Relaxed structures from a DFT study of the coincidence interface of Cu(111) with C-terminated 3C-SiC(-1-1-1)

They can include metastable forms and reference structures, such as a clean host or a free molecule. Learned potentials proposed many of the starting structures, and made any amorphous part.

A periodic cell (C36Cu91Si36), relaxed in r2SCAN with the first 31 atoms held:
163
Lattice="8.8487 2.1895 0 -6.3205 6.5684 0 0 0 24.6943" pbc="T T T"
Cu 0.001 0.001 1.033
Cu -1.202 2.199 1.21
Cu 1.297 2.203 1.168
Cu 3.759 2.185 1.203
Cu 6.296 2.212 1.168
Cu 2.542 4.413 1.203
Cu 5.08 4.353 1.203
Cu -3.814 6.512 1.21
Cu 3.789 6.536 1.168
Cu 1.228 6.618 1.21
Cu -2.509 4.327 1.301
Cu 0.038 4.422 1.301
Cu -1.317 6.581 1.301
C 0.001 0.001 23.033
C 5.888 1.471 23.035
C -2.095 2.19 23.034
C 0.859 2.926 23.035
C 3.794 3.65 23.033
C -1.263 5.11 23.039
C 1.683 5.849 23.034
C 4.634 6.554 23.035
C -3.376 7.291 23.034
Si -0.4 1.711 23.682
Si 2.542 2.426 23.704
Si 5.48 3.178 23.704
Si -2.523 3.886 23.697
Si 0.427 4.63 23.697
Si 3.36 5.346 23.704
Si -4.638 6.063 23.682
Si -1.692 6.813 23.697
Si 1.25 7.556 23.682
Cu 2.54 1.447 3.294
Cu 0.02 1.453 3.254
Cu 5.06 1.483 3.314
Cu -1.249 3.648 3.324
Cu 1.284 3.638 3.314
Cu 3.794 3.65 3.313
Cu 6.328 3.666 3.294
Cu -5.071 5.828 3.254
Cu -2.536 5.829 3.324
Cu 2.513 5.837 3.294
Cu 5.038 5.83 3.314
Cu -0.003 5.853 3.324
Cu 1.263 8.049 3.254
Cu 1.267 0.724 5.338
Cu 7.592 2.925 5.338
Cu 2.523 7.302 5.338
Cu -2.531 2.925 5.368
Cu 0.01 2.91 5.36
Cu 2.539 2.909 5.369
Cu 5.063 2.934 5.369
Cu -3.804 5.108 5.36
Cu -1.263 5.11 5.373
Cu 1.263 5.104 5.368
Cu 3.779 5.108 5.369
Cu -2.52 7.301 5.368
Cu 0.006 7.312 5.36
Cu 0.001 0.001 7.41
Cu -1.266 2.191 7.419
Cu 1.27 2.182 7.421
Cu 3.805 2.192 7.431
Cu 6.327 2.199 7.421
Cu -2.532 4.386 7.425
Cu -0.001 4.372 7.425
Cu 2.525 4.37 7.431
Cu 5.051 4.389 7.431
Cu -3.789 6.572 7.419
Cu -1.254 6.571 7.425
Cu 1.267 6.567 7.419
Cu 3.784 6.57 7.421
Cu -0.004 1.458 9.474
Cu 2.54 1.465 9.486
Cu 5.073 1.463 9.49
Cu 1.26 3.637 9.49
Cu -1.276 3.651 9.489
Cu 3.794 3.65 9.495
Cu 6.313 3.657 9.486
Cu -5.055 5.846 9.474
Cu 0.008 5.828 9.489
Cu 2.528 5.829 9.486
Cu -2.52 5.851 9.489
Cu 5.049 5.852 9.49
Cu 1.271 8.026 9.474
Cu 1.263 0.746 11.537
Cu -0.035 2.907 11.544
Cu 7.574 2.911 11.537
Cu -3.785 5.148 11.544
Cu 0.031 7.275 11.544
Cu 2.544 7.294 11.537
Cu -2.562 2.936 11.561
Cu 2.53 2.916 11.565
Cu 5.061 2.924 11.565
Cu -1.263 5.11 11.56
Cu 1.269 5.071 11.561
Cu 3.789 5.111 11.565
Cu -2.495 7.322 11.561
Cu 0.001 0.001 13.552
Cu 6.312 2.078 13.588
Cu -1.379 2.154 13.584
Cu 1.173 2.255 13.588
Cu -0.054 4.35 13.642
Cu -2.525 4.444 13.642
Cu -1.209 6.536 13.642
Cu 1.355 6.487 13.584
Cu 3.896 6.618 13.588
Cu -3.765 6.689 13.584
Cu 3.774 2.21 13.682
Cu 2.556 4.387 13.682
Cu 5.051 4.354 13.682
C 3.794 3.65 15.438
C -1.263 5.11 15.434
C 0.001 0.001 15.532
C 2.959 0.747 15.485
C 0.828 2.927 15.485
C -4.198 4.391 15.485
C 6.725 4.379 15.485
C 1.697 5.824 15.485
C -0.418 8.011 15.485
Si -0.43 1.701 16.08
Si 2.518 2.442 16.076
Si 5.477 3.15 16.076
Si -2.523 3.891 16.094
Si 0.423 4.627 16.094
Si 3.385 5.359 16.076
Si -4.631 6.093 16.08
Si -1.688 6.811 16.094
Si 1.273 7.536 16.08
C -0.426 1.708 17.992
C 2.528 2.44 17.983
C 5.475 3.16 17.983
C -2.523 3.897 17.993
C 0.418 4.625 17.993
C 3.378 5.351 17.983
C -4.627 6.086 17.992
C -1.683 6.808 17.993
C 1.265 7.536 17.992
Si 1.263 1.22 18.609
Si 4.211 1.946 18.612
Si 7.164 2.674 18.609
Si -0.841 3.406 18.622
Si 2.109 4.141 18.612
Si 5.061 4.864 18.612
Si -2.949 5.596 18.622
Si 0.002 6.327 18.622
Si 2.954 7.057 18.609
C 1.265 1.219 20.508
C 4.21 1.946 20.509
C 7.163 2.676 20.508
C -0.837 3.409 20.515
C 2.109 4.142 20.509
C 5.062 4.863 20.509
C -2.949 5.592 20.515
C -0.002 6.329 20.515
C 2.952 7.056 20.508
Si 0.001 0.001 21.128
Si 5.896 1.465 21.138
Si -2.099 2.19 21.137
Si 0.85 2.922 21.138
Si 3.794 3.65 21.136
Si -1.263 5.11 21.146
Si 1.684 5.845 21.137
Si 4.635 6.564 21.138
Si -3.373 7.294 21.137

A slab (C36Cu91Si36, net moment 8.8 μB), relaxed in r2SCAN with the first 31 atoms held:
163
Lattice="8.8487 2.1895 0 -6.3205 6.5684 0 0 0 35.9429" pbc="T T F"
C 0.001 0 14.099
C 5.888 1.47 14.102
C -2.095 2.189 14.1
C 0.859 2.925 14.102
C 3.794 3.649 14.1
C -1.263 5.109 14.105
C 1.683 5.848 14.1
C 4.634 6.553 14.102
C -3.376 7.29 14.1
Si -0.4 1.71 14.749
Si -4.638 6.062 14.749
Si 1.25 7.555 14.749
Si 2.542 2.425 14.771
Si 5.479 3.177 14.771
Si -2.523 3.885 14.763
Si 0.427 4.629 14.763
Si 3.36 5.345 14.771
Si -1.692 6.812 14.763
Cu 0.001 0 16.794
Cu 1.297 2.202 16.929
Cu 6.296 2.211 16.929
Cu 3.789 6.535 16.929
Cu -1.202 2.198 16.971
Cu 3.759 2.184 16.964
Cu 2.542 4.412 16.964
Cu 5.08 4.352 16.964
Cu -3.814 6.511 16.971
Cu 1.227 6.617 16.971
Cu -2.509 4.326 17.062
Cu 0.038 4.421 17.062
Cu -1.317 6.58 17.062
C 0.001 0 6.685
C 2.951 0.73 6.685
C 5.9 1.459 6.685
C -2.106 2.189 6.685
C 0.844 2.92 6.685
C 3.794 3.649 6.685
C -4.212 4.379 6.685
C -1.263 5.109 6.686
C 1.687 5.839 6.685
Si -0.42 1.703 7.121
Si 2.529 2.433 7.121
Si 5.479 3.162 7.121
Si -2.527 3.892 7.122
Si 0.423 4.623 7.122
Si 3.373 5.352 7.121
Si -4.634 6.082 7.121
Si -1.685 6.812 7.122
Si 1.265 7.542 7.121
C -0.42 1.703 9.065
C 2.529 2.434 9.065
C 5.479 3.162 9.065
C -2.526 3.892 9.066
C 0.423 4.624 9.066
C 3.374 5.352 9.065
C -4.633 6.082 9.065
C -1.685 6.811 9.066
C 1.265 7.542 9.065
Si 1.265 1.217 9.68
Si 4.213 1.946 9.681
Si 7.165 2.676 9.68
Si -0.84 3.407 9.682
Si 2.109 4.137 9.681
Si 5.059 4.865 9.681
Si -2.949 5.594 9.682
Si 0 6.326 9.682
Si 2.951 7.055 9.68
C 1.265 1.216 11.576
C 4.211 1.945 11.578
C 7.165 2.676 11.576
C -0.837 3.407 11.578
C 2.109 4.14 11.578
C 5.06 4.863 11.578
C -2.95 5.591 11.578
C -0.002 6.329 11.578
C 2.951 7.055 11.576
Si 0.001 0 12.201
Si 5.897 1.464 12.208
Si -2.1 2.19 12.207
Si 0.85 2.92 12.208
Si 3.794 3.649 12.208
Si -1.263 5.109 12.213
Si 1.683 5.843 12.207
Si 4.634 6.563 12.208
Si -3.372 7.293 12.207
Cu 0.019 1.452 19.016
Cu -5.071 5.827 19.016
Cu 1.263 8.048 19.016
Cu 2.54 1.447 19.054
Cu 5.06 1.482 19.074
Cu -1.248 3.647 19.084
Cu 1.284 3.637 19.074
Cu 3.794 3.649 19.073
Cu 6.328 3.665 19.054
Cu -2.536 5.827 19.084
Cu 2.513 5.836 19.054
Cu 5.038 5.829 19.074
Cu -0.004 5.853 19.084
Cu 1.266 0.723 21.1
Cu -2.53 2.922 21.127
Cu 0.01 2.91 21.12
Cu 2.537 2.91 21.129
Cu 5.062 2.931 21.129
Cu 7.592 2.923 21.1
Cu -3.803 5.106 21.12
Cu -1.263 5.109 21.134
Cu 1.264 5.105 21.127
Cu 3.782 5.107 21.129
Cu -2.523 7.299 21.127
Cu 0.005 7.311 21.12
Cu 2.524 7.302 21.1
Cu 0.001 0 23.175
Cu -1.261 2.188 23.179
Cu 1.268 2.183 23.18
Cu 3.799 2.189 23.187
Cu 6.326 2.196 23.18
Cu -2.531 4.381 23.184
Cu 0.001 4.375 23.184
Cu 2.526 4.374 23.187
Cu 5.055 4.384 23.187
Cu -3.793 6.568 23.179
Cu -1.259 6.571 23.184
Cu 1.266 6.571 23.179
Cu 3.786 6.57 23.18
Cu 0.003 1.459 25.243
Cu 2.532 1.458 25.244
Cu 5.062 1.461 25.245
Cu -1.264 3.649 25.244
Cu 1.264 3.646 25.245
Cu 3.794 3.649 25.246
Cu 6.322 3.652 25.244
Cu -5.057 5.838 25.243
Cu -2.527 5.84 25.244
Cu 0.002 5.838 25.244
Cu 2.527 5.837 25.244
Cu 5.055 5.842 25.245
Cu 1.266 8.03 25.243
Cu 1.267 0.729 27.302
Cu -2.529 2.922 27.302
Cu -0.001 2.918 27.302
Cu 2.529 2.918 27.301
Cu 5.059 2.92 27.301
Cu 7.586 2.921 27.302
Cu -3.791 5.112 27.302
Cu -1.263 5.109 27.302
Cu 1.264 5.106 27.302
Cu 3.793 5.11 27.301
Cu -2.524 7.299 27.302
Cu 0.004 7.297 27.302
Cu 2.528 7.298 27.302
Cu 0.001 0 29.344
Cu -1.265 2.19 29.344
Cu 1.264 2.189 29.343
Cu 3.795 2.19 29.343
Cu 6.323 2.189 29.343
Cu -2.528 4.381 29.344
Cu 0 4.378 29.344
Cu 2.53 4.378 29.343
Cu 5.057 4.38 29.343
Cu -3.79 6.571 29.344
Cu -1.261 6.568 29.344
Cu 1.266 6.566 29.344
Cu 3.794 6.57 29.343

A periodic cell (C63Cu91Si63), relaxed in r2SCAN with the first 31 atoms held:
217
Lattice="8.8487 2.1895 0.0001 -6.3205 6.5684 0 -1.2639 5.109 32.2629" pbc="T T T"
Cu 2.53 8.76 1.033
Cu -1.202 2.2 1.21
Cu 1.297 2.204 1.168
Cu 3.759 2.186 1.203
Cu 6.296 2.213 1.168
Cu 2.542 4.414 1.203
Cu 5.08 4.354 1.203
Cu -3.814 6.513 1.21
Cu 3.789 6.537 1.168
Cu 1.227 6.619 1.21
Cu -2.509 4.328 1.301
Cu 0.038 4.423 1.301
Cu -1.317 6.582 1.301
C -1.263 5.111 30.601
C 1.681 5.832 30.602
C 4.624 6.58 30.604
C -3.359 7.299 30.602
C -0.405 8.036 30.604
C 2.53 8.76 30.602
C -5.479 9.474 30.604
C -2.527 10.22 30.607
C 0.419 10.959 30.602
Si -1.664 6.821 31.251
Si 1.278 7.536 31.273
Si 4.215 8.288 31.273
Si -3.787 8.996 31.265
Si -0.837 9.74 31.265
Si 2.096 10.456 31.273
Si -5.902 11.172 31.251
Si -2.956 11.923 31.265
Si -0.014 12.666 31.251
Cu 2.541 1.448 3.295
Cu 0.02 1.454 3.256
Cu -1.248 3.649 3.325
Cu 1.284 3.638 3.315
Cu 3.794 3.651 3.315
Cu 6.328 3.668 3.295
Cu -5.071 5.829 3.256
Cu -2.536 5.83 3.325
Cu 2.512 5.838 3.295
Cu 5.037 5.831 3.315
Cu -0.004 5.854 3.325
Cu 1.263 8.05 3.256
Cu -1.261 8.052 3.315
Cu 7.592 2.926 5.34
Cu -5.054 7.293 5.34
Cu 2.522 7.303 5.34
Cu 0.01 2.911 5.362
Cu 2.539 2.91 5.371
Cu 5.064 2.935 5.371
Cu -3.804 5.109 5.362
Cu -1.263 5.111 5.375
Cu 1.263 5.104 5.37
Cu 3.779 5.109 5.371
Cu 6.317 5.116 5.37
Cu -2.52 7.302 5.37
Cu 0.006 7.313 5.362
Cu -1.266 2.192 7.421
Cu 1.27 2.183 7.423
Cu 3.805 2.193 7.433
Cu -2.533 4.388 7.428
Cu -0.001 4.373 7.428
Cu 2.525 4.371 7.433
Cu 5.051 4.39 7.433
Cu -3.789 6.573 7.421
Cu -1.254 6.572 7.428
Cu 1.267 6.567 7.421
Cu 3.784 6.571 7.423
Cu 0.007 8.768 7.423
Cu 2.53 8.76 7.412
Cu 1.26 3.638 9.493
Cu -1.276 3.652 9.493
Cu 3.794 3.651 9.498
Cu 6.313 3.658 9.488
Cu 0.008 5.829 9.493
Cu 2.528 5.829 9.488
Cu -2.52 5.852 9.493
Cu 5.049 5.853 9.493
Cu -6.325 8.028 9.476
Cu -3.78 8.035 9.488
Cu -1.248 8.032 9.493
Cu 1.271 8.027 9.476
Cu 3.794 8.037 9.476
Cu -0.034 2.908 11.547
Cu -5.057 7.315 11.538
Cu 0.03 7.277 11.547
Cu 2.543 7.295 11.538
Cu 5.064 7.337 11.547
Cu 1.254 9.481 11.538
Cu 2.531 2.917 11.568
Cu -1.263 5.111 11.565
Cu 1.27 5.073 11.565
Cu 3.789 5.112 11.568
Cu 6.287 5.126 11.565
Cu -2.496 7.323 11.565
Cu -1.26 9.493 11.568
Cu 7.473 4.344 13.587
Cu -2.525 4.443 13.648
Cu -0.053 4.351 13.648
Cu -1.21 6.538 13.648
Cu 1.354 6.491 13.587
Cu 3.894 6.618 13.591
Cu -3.766 6.687 13.587
Cu -0.008 8.649 13.591
Cu -5.146 8.823 13.591
Cu 2.53 8.76 13.552
Cu 2.555 4.389 13.688
Cu 5.052 4.355 13.688
Cu -2.547 8.778 13.688
C 3.794 3.651 15.436
C -1.263 5.111 15.433
C 0.827 2.929 15.484
C 6.724 4.38 15.484
C 1.697 5.825 15.484
C 4.651 6.582 15.484
C -3.361 7.317 15.484
C -0.418 8.012 15.484
C 2.53 8.76 15.531
Si 0.423 4.628 16.098
Si 3.385 5.36 16.08
Si 6.325 6.082 16.099
Si -1.688 6.812 16.098
Si 1.273 7.537 16.085
Si 4.217 8.284 16.085
Si -3.802 9.012 16.08
Si -0.843 9.719 16.08
Si 2.098 10.46 16.085
C 0.417 4.625 17.992
C 3.377 5.352 17.982
C 6.325 6.088 17.993
C -1.682 6.809 17.992
C 1.265 7.537 17.992
C 4.221 8.277 17.992
C -3.791 9.009 17.982
C -0.846 9.73 17.982
C 2.102 10.467 17.992
Si -0.843 3.407 18.625
Si 2.109 4.14 18.615
Si 5.06 4.866 18.615
Si -2.949 5.599 18.625
Si 0.003 6.327 18.625
Si 2.954 7.058 18.614
Si -5.058 7.79 18.614
Si -2.108 8.516 18.615
Si 0.843 9.243 18.614
C -0.842 3.409 20.514
C 2.108 4.139 20.507
C 5.059 4.867 20.507
C -2.947 5.597 20.514
C 0.001 6.327 20.514
C 2.953 7.056 20.507
C -5.055 7.789 20.507
C -2.107 8.516 20.507
C 0.842 9.246 20.507
Si -1.263 5.111 21.146
Si 1.688 5.842 21.142
Si 4.637 6.57 21.142
Si -3.371 7.301 21.142
Si -0.421 8.03 21.142
Si 2.53 8.76 21.138
Si -5.476 9.491 21.142
Si -2.527 10.22 21.14
Si 0.423 10.948 21.142
C -1.263 5.111 23.035
C 1.687 5.841 23.032
C 4.636 6.57 23.032
C -3.37 7.301 23.032
C -0.421 8.031 23.032
C 2.53 8.76 23.029
C -5.476 9.49 23.032
C -2.527 10.22 23.03
C 0.423 10.949 23.032
Si 0.423 4.625 23.665
Si 3.372 5.354 23.665
Si 6.322 6.084 23.665
Si -1.685 6.814 23.665
Si 1.265 7.544 23.663
Si 4.215 8.273 23.663
Si -3.79 9.003 23.665
Si -0.842 9.734 23.665
Si 2.109 10.463 23.663
C 0.423 4.624 25.555
C 3.371 5.354 25.555
C 6.321 6.084 25.555
C -1.684 6.814 25.555
C 1.265 7.545 25.554
C 4.214 8.272 25.554
C -3.79 9.003 25.555
C -0.841 9.735 25.555
C 2.109 10.463 25.554
Si 0.001 6.327 26.186
Si 2.949 7.057 26.187
Si 5.9 7.787 26.186
Si -2.104 8.518 26.188
Si 0.844 9.248 26.187
Si 3.795 9.975 26.187
Si -4.212 10.705 26.188
Si -1.264 11.437 26.188
Si 1.687 12.166 26.186
C 0.001 6.327 28.076
C 2.947 7.056 28.078
C 5.901 7.787 28.076
C -2.101 8.518 28.079
C 0.845 9.25 28.078
C 3.796 9.974 28.078
C -4.214 10.702 28.079
C -1.266 11.439 28.079
C 1.686 12.166 28.076
Si -1.263 5.111 28.703
Si 1.685 5.835 28.71
Si 4.633 6.575 28.71
Si -3.364 7.301 28.71
Si -0.414 8.031 28.71
Si 2.53 8.76 28.71
Si -5.479 9.485 28.71
Si -2.527 10.22 28.716
Si 0.419 10.954 28.71

A slab (C63Cu91Si63, net moment 8.9 μB), relaxed in r2SCAN with the first 31 atoms held:
217
Lattice="8.8487 2.1895 0 -6.3205 6.5684 0 0 0 43.4999" pbc="T T F"
C 0.002 0.001 21.657
C 5.916 1.466 21.659
C -2.109 2.199 21.657
C 0.842 2.904 21.659
C 3.794 3.65 21.662
C -4.224 4.389 21.659
C -1.262 5.109 21.656
C 1.681 5.831 21.657
C -3.359 7.298 21.657
Si -0.432 1.697 22.328
Si 2.534 2.426 22.32
Si 5.484 3.17 22.32
Si -2.542 3.907 22.306
Si 0.419 4.602 22.306
Si 3.365 5.353 22.32
Si -4.633 6.097 22.328
Si -1.664 6.819 22.306
Si 1.278 7.535 22.328
Cu -1.262 5.109 24.351
Cu 1.288 0.703 24.521
Cu -0.003 2.887 24.486
Cu -2.564 2.968 24.528
Cu 7.599 2.953 24.521
Cu -3.817 5.13 24.486
Cu 1.243 5.052 24.528
Cu -2.465 7.307 24.528
Cu 0.033 7.311 24.486
Cu 2.495 7.293 24.521
Cu 2.547 2.867 24.619
Cu 5.095 2.961 24.619
Cu 3.74 5.12 24.619
C 0.002 0.001 6.68
C 2.951 0.73 6.68
C 5.901 1.46 6.68
C -2.105 2.19 6.68
C 0.845 2.92 6.68
C 3.794 3.65 6.68
C -4.212 4.38 6.68
C -1.262 5.109 6.68
C 1.687 5.839 6.68
Si -0.42 1.703 7.118
Si 2.53 2.433 7.118
Si 5.48 3.163 7.118
Si -2.526 3.893 7.118
Si 0.423 4.623 7.118
Si 3.373 5.353 7.118
Si -4.633 6.082 7.118
Si -1.684 6.812 7.118
Si 1.266 7.542 7.118
C -0.42 1.703 9.059
C 2.53 2.433 9.059
C 5.48 3.163 9.059
C -2.526 3.893 9.059
C 0.423 4.623 9.059
C 3.373 5.353 9.059
C -4.633 6.082 9.059
C -1.684 6.812 9.059
C 1.266 7.542 9.059
Si 1.266 1.217 9.677
Si 4.215 1.947 9.677
Si 7.165 2.677 9.677
Si -0.841 3.406 9.677
Si 2.109 4.136 9.677
Si 5.058 4.866 9.677
Si -2.948 5.596 9.677
Si 0.002 6.326 9.677
Si 2.951 7.055 9.677
C 1.266 1.217 11.569
C 4.215 1.947 11.569
C 7.165 2.677 11.569
C -0.841 3.406 11.569
C 2.109 4.136 11.569
C 5.058 4.866 11.569
C -2.948 5.596 11.569
C 0.002 6.326 11.569
C 2.951 7.055 11.569
Si 0.002 0.001 12.202
Si 2.951 0.73 12.202
Si 5.901 1.46 12.202
Si -2.105 2.19 12.202
Si 0.845 2.92 12.202
Si 3.794 3.65 12.202
Si -4.212 4.379 12.202
Si -1.262 5.109 12.202
Si 1.687 5.839 12.202
C 0.002 0.001 14.089
C 2.951 0.73 14.089
C 5.901 1.461 14.089
C -2.105 2.19 14.089
C 0.845 2.92 14.089
C 3.794 3.65 14.089
C -4.212 4.379 14.089
C -1.262 5.109 14.089
C 1.687 5.839 14.089
Si -0.419 1.703 14.724
Si 2.53 2.433 14.724
Si 5.48 3.164 14.724
Si -2.527 3.893 14.724
Si 0.423 4.623 14.724
Si 3.372 5.352 14.724
Si -4.633 6.082 14.724
Si -1.684 6.812 14.724
Si 1.266 7.542 14.724
C -0.418 1.704 16.61
C 2.531 2.432 16.61
C 5.48 3.164 16.61
C -2.527 3.893 16.61
C 0.423 4.623 16.61
C 3.372 5.352 16.61
C -4.634 6.081 16.61
C -1.684 6.812 16.61
C 1.265 7.543 16.61
Si 1.267 1.216 17.246
Si 4.217 1.947 17.247
Si 7.165 2.678 17.246
Si -0.841 3.406 17.245
Si 2.108 4.135 17.247
Si 5.057 4.867 17.247
Si -2.948 5.596 17.245
Si 0.002 6.326 17.245
Si 2.95 7.055 17.246
C 1.269 1.214 19.133
C 4.22 1.948 19.134
C 7.166 2.68 19.133
C -0.841 3.406 19.132
C 2.107 4.132 19.134
C 5.055 4.869 19.134
C -2.948 5.596 19.132
C 0.002 6.325 19.132
C 2.948 7.055 19.133
Si 0.002 0.001 19.769
Si 2.957 0.731 19.768
Si 5.907 1.461 19.768
Si -2.109 2.195 19.768
Si 0.842 2.915 19.768
Si 3.794 3.65 19.774
Si -4.215 4.384 19.768
Si -1.262 5.109 19.762
Si 1.685 5.834 19.768
Cu 0.002 0.001 26.631
Cu -1.279 2.188 26.613
Cu 1.245 2.181 26.632
Cu 3.809 2.188 26.642
Cu 6.34 2.177 26.632
Cu -2.529 4.399 26.575
Cu -0.014 4.368 26.575
Cu 2.521 4.368 26.642
Cu 5.053 4.393 26.642
Cu -3.784 6.585 26.613
Cu -1.244 6.561 26.575
Cu 1.277 6.555 26.613
Cu 3.796 6.591 26.632
Cu -0.01 1.458 28.688
Cu 2.527 1.464 28.686
Cu 5.067 1.451 28.679
Cu 1.254 3.647 28.679
Cu 3.794 3.65 28.693
Cu 6.321 3.645 28.686
Cu -1.268 3.653 28.659
Cu -2.521 5.843 28.659
Cu 0.002 5.832 28.659
Cu 2.534 5.84 28.686
Cu -5.05 5.85 28.688
Cu 5.062 5.851 28.679
Cu 1.274 8.019 28.688
Cu 1.263 0.736 30.746
Cu -2.526 2.922 30.739
Cu -0.005 2.921 30.74
Cu 2.526 2.922 30.744
Cu 5.058 2.916 30.744
Cu 7.583 2.915 30.746
Cu -3.786 5.115 30.74
Cu -1.262 5.109 30.735
Cu 1.264 5.109 30.739
Cu 3.798 5.111 30.744
Cu -2.525 7.297 30.739
Cu 0.005 7.292 30.74
Cu 2.536 7.298 30.746
Cu 0.002 0.001 32.806
Cu -1.265 2.189 32.804
Cu 1.263 2.193 32.805
Cu 3.793 2.189 32.804
Cu 6.321 2.186 32.805
Cu -2.526 4.381 32.804
Cu 0 4.379 32.804
Cu 2.53 4.381 32.804
Cu 5.059 4.379 32.804
Cu -3.791 6.572 32.804
Cu -1.261 6.568 32.804
Cu 1.268 6.568 32.804
Cu 3.798 6.57 32.805
Cu 0.001 1.461 34.862
Cu 2.528 1.463 34.862
Cu 5.056 1.459 34.863
Cu -1.264 3.649 34.862
Cu 3.794 3.65 34.863
Cu 6.321 3.647 34.862
Cu 1.266 3.652 34.863
Cu -5.053 5.839 34.862
Cu -2.526 5.841 34.862
Cu 0.003 5.838 34.862
Cu 2.533 5.84 34.862
Cu 5.061 5.838 34.863
Cu 1.265 8.027 34.862
Cu 1.265 0.731 36.904
Cu -2.525 2.918 36.905
Cu 0.002 2.921 36.904
Cu 2.529 2.921 36.905
Cu 5.057 2.918 36.905
Cu 7.587 2.919 36.904
Cu -3.79 5.109 36.904
Cu -1.262 5.109 36.905
Cu 1.267 5.111 36.905
Cu 3.796 5.109 36.905
Cu -2.529 7.299 36.905
Cu 0.001 7.299 36.904
Cu 2.531 7.3 36.904
